Relaxed structures from a DFT study of S on C's site at the intrinsic stacking fault on (111) in SiC (F-43m)

They can include metastable forms, forms that only their symmetry keeps from distorting, and reference structures, such as a clean host or a free molecule. Many lattices were held, and may come from another functional. Learned potentials proposed many of the starting structures, and made any amorphous part.

A periodic cell with the fault and a point defect at one site (131 C, 1 S and 132 Si atoms), relaxed in r2SCAN:
264
Lattice="9.2362 -5.3325 0 0 10.6651 0 0 0 27.6685" pbc="T T T"
C 4.619 -2.667 1.873
C 7.698 -2.667 1.874
C 0.002 0 1.872
C 3.08 0 1.872
C 6.159 0 1.873
C 1.541 2.666 1.872
C 4.62 2.666 1.874
C 7.699 2.666 1.873
C 0.001 5.332 1.873
C 3.08 5.332 1.873
C 6.16 5.332 1.873
C 1.541 7.998 1.874
Si 6.158 -3.555 2.503
Si 1.541 -0.888 2.503
Si 4.619 -0.889 2.502
Si 7.698 -0.888 2.503
Si 0.003 1.777 2.503
Si 3.079 1.776 2.503
Si 6.16 1.777 2.503
Si 1.541 4.443 2.502
Si 4.621 4.445 2.503
Si 7.699 4.444 2.502
Si 0.001 7.108 2.503
Si 3.081 7.108 2.503
C 6.156 -3.554 4.383
C 1.54 -0.889 4.382
C 4.618 -0.888 4.382
C 7.696 -0.888 4.383
C 0.001 1.777 4.382
C 3.08 1.777 4.382
C 6.16 1.778 4.383
C 1.54 4.442 4.382
C 4.621 4.445 4.383
C 7.699 4.444 4.382
C 0.001 7.108 4.383
C 3.08 7.107 4.383
Si 7.697 -4.441 5.01
Si 6.157 -1.777 5.012
Si 9.233 -1.778 5.009
Si 1.54 0.889 5.011
Si 4.62 0.892 5.009
Si 7.697 0.889 5.014
Si 3.083 3.554 5.009
Si 6.16 3.556 5.012
Si 1.54 6.219 5.012
Si 4.619 6.221 5.014
Si 0.003 8.885 5.009
Si 3.077 8.885 5.009
C 7.693 -4.439 6.888
C 6.153 -1.775 6.894
C 9.231 -1.776 6.888
C 1.54 0.889 6.895
C 4.622 0.893 6.888
C 7.697 0.889 6.9
C 3.085 3.556 6.888
C 6.163 3.558 6.894
C 1.54 6.216 6.894
C 4.618 6.222 6.9
C 0.002 8.882 6.888
C 3.077 8.882 6.888
Si 4.616 -2.662 7.524
Si 7.694 -2.664 7.515
Si 3.09 -0.006 7.508
Si 6.153 0 7.523
Si 1.54 2.68 7.508
Si 4.622 2.669 7.514
Si 7.7 2.67 7.523
Si 0.002 5.329 7.524
Si 3.077 5.329 7.523
Si 6.162 5.333 7.523
Si 9.226 5.327 7.508
Si 1.54 7.995 7.514
C 7.698 -2.666 9.399
C 3.106 -0.015 9.379
C 6.162 0.001 9.415
C 9.234 0.004 9.415
C 1.539 2.699 9.379
C 4.617 2.666 9.398
C 7.695 2.664 9.415
C 3.081 5.336 9.415
C 6.154 5.333 9.415
C 9.209 5.317 9.378
C 1.54 8 9.399
C 4.62 7.996 9.415
Si 6.161 -3.554 10.026
Si 1.539 -0.852 10.006
Si 4.622 -0.891 10.016
Si 7.699 -0.891 10.027
Si 0.032 1.76 10.005
Si 3.048 1.76 10.006
Si 6.154 1.778 10.026
Si 1.539 4.449 10.016
Si 4.617 4.441 10.026
Si 7.693 4.442 10.017
Si 0.002 7.113 10.026
Si 3.077 7.113 10.027
C 6.152 -3.551 11.927
C 9.177 -3.52 11.909
C 4.613 -0.886 11.933
C 7.691 -0.885 11.928
Si 1.539 0.889 11.895
C 3.138 1.812 11.909
C 6.163 1.781 11.928
C 1.539 4.439 11.933
C 4.624 4.447 11.928
C 7.702 4.448 11.933
C 0 7.104 11.927
C 3.079 7.104 11.928
C 1.54 9.708 11.909
Si 7.689 -4.433 12.543
Si 6.157 -1.777 12.548
Si 9.223 -1.775 12.543
Si 4.626 0.898 12.542
Si 7.697 0.889 12.534
Si 3.091 3.558 12.542
Si 6.159 3.556 12.548
Si 1.54 6.221 12.548
Si 4.618 6.222 12.534
Si 0.004 8.876 12.543
Si 3.075 8.876 12.543
S 1.539 0.889 14.374
C 7.697 0.889 14.447
C 4.618 6.221 14.447
C 6.153 -1.775 14.458
C 9.223 -1.75 14.462
C 4.649 0.887 14.461
C 9.219 3.53 14.462
C 3.092 3.582 14.461
C 6.162 3.558 14.459
C 1.54 6.216 14.459
C 7.667 6.219 14.462
C 3.096 8.862 14.462
Si 4.623 -0.892 15.101
Si 7.677 -0.866 15.088
Si 9.227 1.748 15.088
Si 6.188 1.784 15.088
Si 1.539 4.45 15.101
Si 7.692 4.441 15.101
Si 4.639 4.467 15.088
Si 3.089 7.081 15.088
Si 6.128 7.116 15.088
Si 9.038 -3.441 15.17
Si 3.276 1.892 15.169
Si 1.54 9.548 15.17
C 9.217 -3.545 17.01
C 4.617 -0.888 16.994
C 7.693 -0.885 16.985
C 3.098 1.788 17.01
C 6.163 1.778 16.985
C 9.235 1.771 16.986
C 1.54 4.442 16.994
C 4.623 4.447 16.985
C 7.698 4.444 16.994
C 3.081 7.104 16.985
C 6.152 7.111 16.985
C 1.54 9.754 17.011
Si 6.158 -1.778 17.62
Si 9.232 -1.759 17.635
Si 1.539 0.888 17.607
Si 4.637 0.883 17.635
Si 7.697 0.888 17.62
Si 9.223 3.541 17.635
Si 3.084 3.573 17.635
Si 6.157 3.554 17.62
Si 1.54 6.221 17.62
Si 4.619 6.221 17.62
Si 7.679 6.216 17.635
Si 3.093 8.873 17.635
C 6.16 -1.779 19.5
C 1.54 0.888 19.486
C 4.623 0.887 19.507
C 7.698 0.888 19.501
C 0 3.558 19.507
C 3.081 3.558 19.507
C 6.157 3.554 19.5
C 9.235 3.551 19.507
C 1.54 6.222 19.5
C 4.619 6.221 19.501
C 7.694 6.22 19.507
C 3.082 8.884 19.507
Si 4.623 -2.669 20.136
Si 7.697 -2.666 20.136
Si 3.081 -0.002 20.131
Si 6.161 -0.003 20.136
Si 1.541 2.668 20.131
Si 4.62 2.666 20.136
Si 7.695 2.664 20.136
Si 0.001 5.336 20.136
Si 3.08 5.335 20.136
Si 6.156 5.33 20.136
Si 1.54 7.997 20.136
Si -0.001 10.663 20.131
C 4.621 -2.668 22.014
C 7.699 -2.667 22.014
C 0.003 0 22.009
C 3.079 0 22.009
C 6.16 -0.002 22.014
C 1.541 2.664 22.009
C 4.62 2.665 22.013
C 7.697 2.665 22.014
C 0.002 5.333 22.014
C 3.08 5.333 22.014
C 6.158 5.331 22.014
C 1.541 7.998 22.014
Si 6.159 -3.556 22.645
Si 1.541 -0.889 22.643
Si 4.619 -0.89 22.643
Si 7.699 -0.889 22.645
Si 0.002 1.776 22.643
Si 3.08 1.776 22.643
Si 6.159 1.776 22.645
Si 1.541 4.443 22.643
Si 4.619 4.443 22.645
Si 7.699 4.443 22.643
Si 0.001 7.109 22.645
Si 3.081 7.109 22.645
C 6.159 -3.556 24.523
C 1.541 -0.89 24.521
C 4.619 -0.89 24.522
C 7.699 -0.89 24.523
C 0.002 1.776 24.521
C 3.08 1.776 24.521
C 6.159 1.776 24.523
C 1.541 4.442 24.521
C 4.62 4.443 24.523
C 7.699 4.443 24.521
C 0.002 7.109 24.523
C 3.081 7.109 24.523
Si 7.699 -4.444 25.153
Si 3.08 -1.779 25.153
Si 6.159 -1.779 25.153
Si 1.541 0.888 25.152
Si 4.62 0.888 25.153
Si 7.699 0.888 25.154
Si 0.002 3.554 25.153
Si 3.081 3.554 25.153
Si 6.159 3.554 25.153
Si 1.541 6.22 25.153
Si 4.62 6.22 25.154
Si 0.002 8.887 25.153
C 7.699 -4.444 27.032
C 3.08 -1.778 27.032
C 6.159 -1.778 27.032
C 1.541 0.888 27.031
C 4.62 0.888 27.032
C 7.699 0.888 27.032
C 0.002 3.554 27.031
C 3.081 3.554 27.032
C 6.16 3.554 27.032
C 1.541 6.22 27.032
C 4.62 6.22 27.032
C 0.002 8.887 27.031
Si 4.62 -2.667 27.663
Si 7.699 -2.667 27.663
Si 0.002 -0.001 27.662
Si 3.081 -0.001 27.662
Si 6.159 -0.001 27.663
Si 1.541 2.666 27.662
Si 4.62 2.666 27.662
Si 7.699 2.666 27.663
Si 0.002 5.331 27.663
Si 3.08 5.331 27.663
Si 6.16 5.332 27.663
Si 1.541 7.998 27.663

A periodic cell with the fault and a point defect at one site (131 C, 1 S and 132 Si atoms), relaxed in r2SCAN:
264
Lattice="9.2362 -5.3325 0 0 10.6651 0 0 0 27.6685" pbc="T T T"
C 7.697 -2.668 1.878
C 3.079 -0.001 1.877
C 6.158 -0.001 1.877
C 1.54 2.665 1.877
C 4.619 2.665 1.878
C 7.698 2.665 1.877
C 0.001 5.331 1.877
C 3.079 5.331 1.877
C 6.158 5.331 1.877
C 1.54 7.997 1.878
C 4.619 7.997 1.877
C 0.001 10.664 1.877
Si 6.158 -3.556 2.504
Si 4.619 -0.889 2.502
Si 7.696 -0.89 2.502
Si 0 1.775 2.501
Si 3.08 1.776 2.503
Si 6.158 1.775 2.502
Si 1.541 4.442 2.502
Si 4.618 4.443 2.502
Si 7.699 4.443 2.502
Si 0.001 7.108 2.504
Si 3.079 7.107 2.502
Si 1.539 9.775 2.501
C 4.618 -0.889 4.387
C 7.696 -0.889 4.388
C 0 1.776 4.387
C 3.079 1.776 4.387
C 6.159 1.777 4.388
C 1.54 4.441 4.387
C 4.619 4.443 4.388
C 7.698 4.443 4.387
C 0 7.108 4.388
C 3.079 7.108 4.388
C 6.157 7.109 4.388
C 1.54 9.775 4.387
Si 7.696 -4.444 5.007
Si 6.156 -1.778 5.008
Si 1.541 0.888 5.007
Si 4.618 0.889 5.007
Si 7.698 0.888 5.011
Si -0.001 3.554 5.009
Si 3.08 3.553 5.007
Si 6.159 3.555 5.01
Si 1.539 6.219 5.008
Si 4.619 6.221 5.011
Si 0.001 8.885 5.007
Si 3.079 8.885 5.009
C 7.696 -4.443 6.896
C 6.154 -1.776 6.897
C 9.235 -1.778 6.896
C 1.54 0.888 6.898
C 4.62 0.89 6.897
C 7.697 0.888 6.902
C 3.082 3.554 6.897
C 6.162 3.556 6.897
C 1.54 6.216 6.897
C 4.619 6.22 6.902
C 0.001 8.885 6.896
C 3.078 8.885 6.896
Si 4.617 -2.665 7.517
Si 7.693 -2.664 7.507
Si 3.083 -0.003 7.507
Si 6.156 0 7.519
Si 1.539 2.67 7.507
Si 4.625 2.669 7.507
Si 7.698 2.668 7.517
Si 0.001 5.329 7.517
Si 3.079 5.33 7.519
Si 6.16 5.332 7.517
Si 9.233 5.33 7.509
Si 1.541 7.993 7.507
C 4.617 -2.666 9.414
C 7.687 -2.661 9.4
C 3.084 -0.002 9.403
C 6.157 0.002 9.415
C 1.541 2.67 9.403
C 4.63 2.672 9.402
C 7.701 2.666 9.414
C 0.001 5.329 9.414
C 3.081 5.33 9.415
C 6.16 5.334 9.414
C 9.234 5.33 9.403
C 1.54 7.986 9.4
Si 9.226 -3.548 9.984
Si 4.621 -0.889 10.021
Si 7.695 -0.885 10.023
Si 3.093 1.785 9.986
Si 6.165 1.778 10.024
Si 1.542 4.445 10.021
Si 4.623 4.448 10.024
Si 7.698 4.443 10.02
Si 0 7.105 10.024
Si 3.082 7.105 10.023
Si 6.154 7.111 10.024
Si 1.541 9.762 9.984
C 6.159 -3.551 11.926
C 9.213 -3.539 11.894
C 4.619 -0.886 11.933
C 7.697 -0.888 11.926
C 3.108 1.793 11.895
C 6.163 1.782 11.926
C 1.543 4.442 11.933
C 4.626 4.445 11.926
C 7.703 4.446 11.932
C 0.005 7.107 11.926
C 3.08 7.108 11.926
C 1.543 9.746 11.894
Si 1.542 0.889 12.191
Si 6.161 -1.777 12.549
Si 9.232 -1.768 12.538
Si 4.634 0.892 12.537
Si 7.701 0.889 12.537
Si 3.09 3.565 12.537
Si 1.543 6.222 12.549
Si 4.622 6.222 12.537
Si 7.688 6.225 12.536
Si 0 8.877 12.536
Si 3.086 8.877 12.538
Si 6.161 3.556 12.55
S 1.546 0.89 14.424
C 7.702 0.889 14.446
C 4.623 6.222 14.446
C 6.155 -1.773 14.457
C 9.225 -1.751 14.454
C 4.654 0.89 14.454
C 9.226 3.529 14.453
C 3.099 3.582 14.454
C 6.169 3.56 14.458
C 1.544 6.214 14.457
C 7.671 6.223 14.453
C 3.098 8.862 14.454
Si 4.627 -0.89 15.106
Si 7.677 -0.863 15.094
Si 9.231 1.744 15.093
Si 6.197 1.786 15.094
Si 1.544 4.449 15.106
Si 7.697 4.442 15.105
Si 4.647 4.47 15.094
Si 3.093 7.077 15.094
Si 6.128 7.119 15.093
Si 9.012 -3.423 15.185
Si 3.314 1.912 15.186
Si 1.544 9.513 15.185
C 6.157 -3.554 16.984
C 9.221 -3.545 17.011
C 4.62 -0.888 16.992
C 7.697 -0.886 16.985
C 3.101 1.788 17.011
C 6.166 1.778 16.985
C 1.543 4.441 16.992
C 4.625 4.447 16.985
C 7.703 4.445 16.991
C 0.002 7.105 16.984
C 3.084 7.105 16.985
C 1.543 9.755 17.011
Si 6.161 -1.779 17.628
Si 1.544 0.889 17.62
Si 4.642 0.881 17.645
Si 7.701 0.888 17.63
Si 9.222 3.539 17.645
Si 0 3.577 17.645
Si 3.086 3.576 17.645
Si 6.161 3.554 17.628
Si 1.542 6.221 17.628
Si 4.622 6.221 17.63
Si 7.678 6.213 17.645
Si 3.1 8.873 17.645
C 6.16 -1.78 19.502
C 1.542 0.887 19.489
C 4.624 0.886 19.51
C 7.699 0.886 19.503
C 0.001 3.556 19.509
C 3.082 3.556 19.51
C 6.159 3.552 19.501
C 1.541 6.22 19.502
C 4.62 6.219 19.503
C 7.695 6.218 19.509
C 0 8.882 19.509
C 3.083 8.882 19.509
Si 7.698 -2.667 20.145
Si 3.082 -0.004 20.139
Si 6.164 -0.004 20.145
Si 1.54 2.666 20.139
Si 4.624 2.666 20.144
Si 7.694 2.662 20.144
Si 0.002 5.334 20.144
Si 3.082 5.335 20.145
Si 6.156 5.327 20.144
Si 1.543 7.995 20.144
Si 4.623 7.994 20.144
Si 0.001 10.662 20.14
C 4.621 -2.669 22.017
C 7.699 -2.668 22.017
C 0.004 -0.002 22.012
C 3.08 -0.002 22.012
C 6.161 -0.003 22.017
C 1.542 2.663 22.012
C 4.621 2.664 22.017
C 7.699 2.664 22.017
C 0.003 5.331 22.017
C 3.081 5.331 22.017
C 6.159 5.33 22.017
C 1.542 7.996 22.017
Si 4.622 -0.89 22.649
Si 0.002 1.774 22.648
Si 3.082 1.776 22.65
Si 1.543 4.442 22.649
Si 7.701 4.442 22.649
Si 1.541 9.774 22.648
Si 6.161 -3.557 22.652
Si 7.699 -0.891 22.65
Si 6.159 1.774 22.65
Si 4.619 4.441 22.65
Si 0.003 7.109 22.652
Si 3.081 7.107 22.65
C 1.542 -0.891 24.524
C 4.62 -0.891 24.525
C 7.699 -0.891 24.526
C 0.002 1.775 24.525
C 3.081 1.775 24.525
C 6.16 1.775 24.526
C 1.541 4.441 24.525
C 4.62 4.441 24.526
C 7.699 4.442 24.525
C 0.002 7.108 24.527
C 3.081 7.108 24.526
C 6.159 7.107 24.527
Si 3.081 -1.779 25.158
Si 6.159 -1.781 25.156
Si 1.543 0.887 25.157
Si 4.619 0.886 25.156
Si 7.7 0.887 25.158
Si 0.003 3.553 25.158
Si 3.08 3.551 25.156
Si 6.16 3.553 25.158
Si 1.54 6.218 25.156
Si 4.621 6.22 25.158
Si 7.698 6.219 25.156
Si 0.002 8.885 25.156
C 7.699 -4.446 27.035
C 6.159 -1.779 27.036
C 1.541 0.887 27.035
C 4.62 0.887 27.035
C 7.698 0.887 27.036
C 0.001 3.553 27.036
C 3.08 3.553 27.035
C 6.159 3.553 27.036
C 1.541 6.219 27.036
C 4.619 6.219 27.036
C 0.002 8.886 27.035
C 3.08 8.886 27.036
Si 7.699 -2.668 27.664
Si 0.002 -0.002 27.665
Si 3.08 -0.003 27.663
Si 6.159 -0.002 27.665
Si 1.54 2.664 27.663
Si 4.621 2.665 27.664
Si 7.698 2.664 27.664
Si 0.001 5.33 27.664
Si 3.081 5.331 27.665
Si 6.159 5.33 27.664
Si 1.542 7.997 27.664
Si 4.618 7.997 27.663

A periodic cell with the fault and a point defect at one site (131 C, 1 S and 132 Si atoms), relaxed in r2SCAN:
264
Lattice="9.2362 -5.3325 0 0 10.6651 0 0 0 27.6685" pbc="T T T"
Si 4.618 -2.667 -0.003
Si 7.698 -2.665 -0.002
Si 3.078 0.001 -0.003
Si 1.539 2.666 -0.003
Si 4.619 2.667 -0.001
Si 7.696 2.666 -0.003
Si 1.54 8 -0.001
C 4.619 -2.666 1.882
C 7.698 -2.666 1.881
C 0.001 0.001 1.881
C 3.08 0.001 1.881
C 6.159 0 1.88
C 1.54 2.667 1.882
C 4.619 2.667 1.881
C 7.698 2.667 1.882
C 0.001 5.333 1.881
C 3.08 5.333 1.881
C 6.158 5.333 1.881
C 1.54 8 1.881
Si 6.16 -3.554 2.505
Si 1.54 -0.889 2.504
Si 4.62 -0.888 2.506
Si 7.697 -0.889 2.504
Si 0 1.778 2.504
Si 3.081 1.779 2.506
Si 6.157 1.778 2.504
Si 1.541 4.445 2.506
Si 4.618 4.443 2.504
Si 7.699 4.445 2.506
Si 0.002 7.111 2.506
Si 3.078 7.11 2.504
C 6.158 -3.555 4.391
C 1.54 -0.888 4.391
C 4.619 -0.888 4.391
C 7.697 -0.888 4.391
C 0.001 1.778 4.391
C 3.08 1.778 4.391
C 6.158 1.778 4.391
C 1.54 4.444 4.391
C 4.619 4.444 4.391
C 7.698 4.445 4.391
C 0.001 7.111 4.391
C 3.079 7.11 4.391
Si 7.697 -4.444 5.011
Si 3.081 -1.776 5.013
Si 6.157 -1.778 5.011
Si 1.541 0.89 5.014
Si 4.618 0.888 5.011
Si 7.699 0.89 5.013
Si 0.002 3.556 5.013
Si 3.078 3.555 5.011
Si 6.16 3.556 5.013
Si 1.539 6.221 5.011
Si 4.62 6.222 5.013
Si 0 8.888 5.011
C 7.698 -4.443 6.902
C 3.079 -1.777 6.902
C 6.157 -1.777 6.901
C 1.54 0.889 6.902
C 4.618 0.889 6.902
C 7.697 0.89 6.901
C 0 3.556 6.902
C 3.079 3.556 6.902
C 6.158 3.556 6.902
C 1.54 6.221 6.901
C 4.619 6.221 6.901
C 0.001 8.888 6.901
Si 7.698 -2.665 7.52
Si 0.002 0.001 7.52
Si 3.078 0 7.517
Si 6.16 0.001 7.52
Si 9.234 0.001 7.517
Si 1.538 2.666 7.517
Si 4.62 2.668 7.52
Si 7.697 2.666 7.516
Si 3.081 5.335 7.52
Si 6.157 5.333 7.517
Si 1.541 7.999 7.52
Si 4.617 7.997 7.516
C 7.695 -2.665 9.411
C 0 0 9.413
C 3.079 0 9.414
C 6.158 0 9.413
C 9.235 0.001 9.411
C 1.539 2.667 9.414
C 4.619 2.667 9.414
C 7.699 2.668 9.411
C 3.079 5.333 9.412
C 6.16 5.334 9.411
C 1.539 7.997 9.411
C 4.618 7.997 9.411
Si 6.159 -3.553 10.028
Si 9.231 -3.554 10.02
Si 4.62 -0.892 10.024
Si 7.696 -0.889 10.026
Si 3.081 1.779 10.023
Si 6.16 1.779 10.02
Si 1.538 4.448 10.023
Si 4.621 4.446 10.02
Si 7.698 4.445 10.029
Si 0.002 7.111 10.028
Si 3.078 7.11 10.026
Si 1.538 9.771 10.02
C 6.158 -3.555 11.925
C 9.23 -3.553 11.918
C 4.62 -0.897 11.918
C 7.699 -0.889 11.925
C 3.079 1.778 11.933
C 6.166 1.78 11.918
C 1.534 4.45 11.918
C 7.696 4.444 11.925
C 4.625 4.45 11.918
C 0 7.11 11.925
C 3.079 7.111 11.925
C 1.538 9.769 11.918
Si 3.08 -1.778 12.544
Si 6.161 -1.78 12.545
Si 1.519 0.877 12.511
Si 4.64 0.876 12.508
Si 7.702 0.887 12.548
Si 0.001 3.556 12.544
Si 3.079 3.58 12.508
Si 6.16 3.556 12.544
Si 9.232 3.552 12.544
Si 1.538 6.226 12.544
Si 4.619 6.227 12.547
Si 7.692 6.219 12.544
C 6.16 -1.778 14.448
C 1.517 0.876 14.42
C 4.639 0.876 14.419
C 7.698 0.886 14.449
C 3.078 3.581 14.419
C 9.232 3.554 14.448
C 1.539 6.225 14.448
C 4.616 6.224 14.449
C 7.693 6.219 14.448
C 3.078 -1.775 14.452
C 0.002 3.554 14.452
C 6.155 3.554 14.452
Si 3.078 1.778 14.767
Si 6.156 -3.555 15.078
Si 9.222 -3.554 15.071
Si 4.623 -0.9 15.071
Si 7.698 -0.89 15.081
Si 6.169 1.778 15.071
Si 9.235 1.777 15.078
Si 7.695 4.443 15.08
Si 1.531 4.454 15.071
Si 4.625 4.454 15.071
Si 3.078 7.111 15.081
Si 1.533 9.764 15.071
C 9.2 -3.554 16.973
C 4.631 -0.918 16.974
C 7.703 -0.895 16.975
S 3.074 1.775 16.969
C 6.188 1.778 16.973
C 9.234 1.776 16.973
C 7.687 4.438 16.975
C 1.52 4.47 16.973
C 4.634 4.471 16.973
C 3.076 7.119 16.975
C 6.155 7.109 16.973
C 1.522 9.745 16.973
Si 6.181 -1.799 17.622
Si 9.229 -1.776 17.625
Si 7.725 0.875 17.622
Si 9.207 3.533 17.622
Si 6.16 3.557 17.625
Si 7.663 6.208 17.622
Si 1.532 6.253 17.621
Si 4.62 6.253 17.622
Si 3.076 8.881 17.625
Si 1.285 0.742 17.72
Si 4.864 0.746 17.719
Si 3.077 3.84 17.719
C 6.158 -1.783 19.498
C 9.233 -1.78 19.497
C 1.521 0.879 19.529
C 4.626 0.879 19.529
C 7.698 0.884 19.498
C 9.226 3.55 19.498
C 3.074 3.568 19.528
C 6.153 3.553 19.497
C 1.534 6.225 19.497
C 4.614 6.225 19.498
C 7.686 6.217 19.498
C 3.074 8.887 19.497
Si 4.62 -2.666 20.142
Si 7.691 -2.674 20.142
Si 3.074 -0.012 20.149
Si 1.526 2.67 20.149
Si 4.623 2.67 20.149
Si 7.695 2.658 20.142
Si 0 5.336 20.142
Si 6.149 5.336 20.142
Si 1.529 7.998 20.142
Si 6.18 -0.016 20.159
Si 9.206 5.316 20.159
Si 3.075 5.361 20.159
C 4.616 -2.665 22.015
C 7.696 -2.668 22.015
C 3.076 -0.002 22.016
C 6.161 -0.004 22.025
C 1.536 2.666 22.016
C 4.616 2.666 22.015
C 7.693 2.665 22.015
C 0 5.331 22.015
C 3.077 5.338 22.025
C 6.153 5.331 22.015
C 9.228 5.329 22.025
C 1.537 8 22.015
Si 6.156 -3.555 22.646
Si 3.078 1.777 22.646
Si 9.235 1.777 22.646
Si 9.232 -3.554 22.653
Si 4.616 -0.891 22.654
Si 7.702 -0.894 22.655
Si 6.156 1.779 22.653
Si 1.536 4.444 22.654
Si 4.618 4.444 22.654
Si 7.688 4.439 22.656
Si 3.076 7.118 22.655
Si 1.537 9.773 22.654
C 6.157 -3.555 24.526
C 1.538 -0.888 24.529
C 4.618 -0.888 24.529
C 7.698 -0.89 24.53
C -0.001 1.777 24.529
C 3.078 1.777 24.525
C 6.156 1.777 24.528
C 1.539 4.444 24.529
C 4.617 4.444 24.529
C 7.694 4.443 24.53
C -0.001 7.11 24.525
C 3.078 7.112 24.53
Si 3.079 -1.776 25.159
Si 6.156 -1.778 25.158
Si 1.539 0.889 25.159
Si 4.617 0.888 25.158
Si 7.697 0.889 25.159
Si 0.001 3.555 25.159
Si 3.077 3.555 25.158
Si 6.157 3.555 25.159
Si 9.234 3.555 25.158
Si 1.539 6.221 25.158
Si 4.618 6.222 25.159
Si 7.696 6.22 25.158
C 7.697 -4.443 27.039
C 3.079 -1.777 27.039
C 6.158 -1.777 27.039
C 1.54 0.889 27.039
C 4.618 0.89 27.039
C 7.698 0.89 27.038
C 0.001 3.555 27.039
C 3.079 3.555 27.039
C 6.157 3.555 27.039
C 1.54 6.222 27.039
C 4.619 6.222 27.039
C 0 8.888 27.039
Si 0.002 0.001 27.666
Si 6.159 0.001 27.665
Si -0.001 5.333 27.665
Si 3.08 5.334 27.665
Si 6.157 5.333 27.665
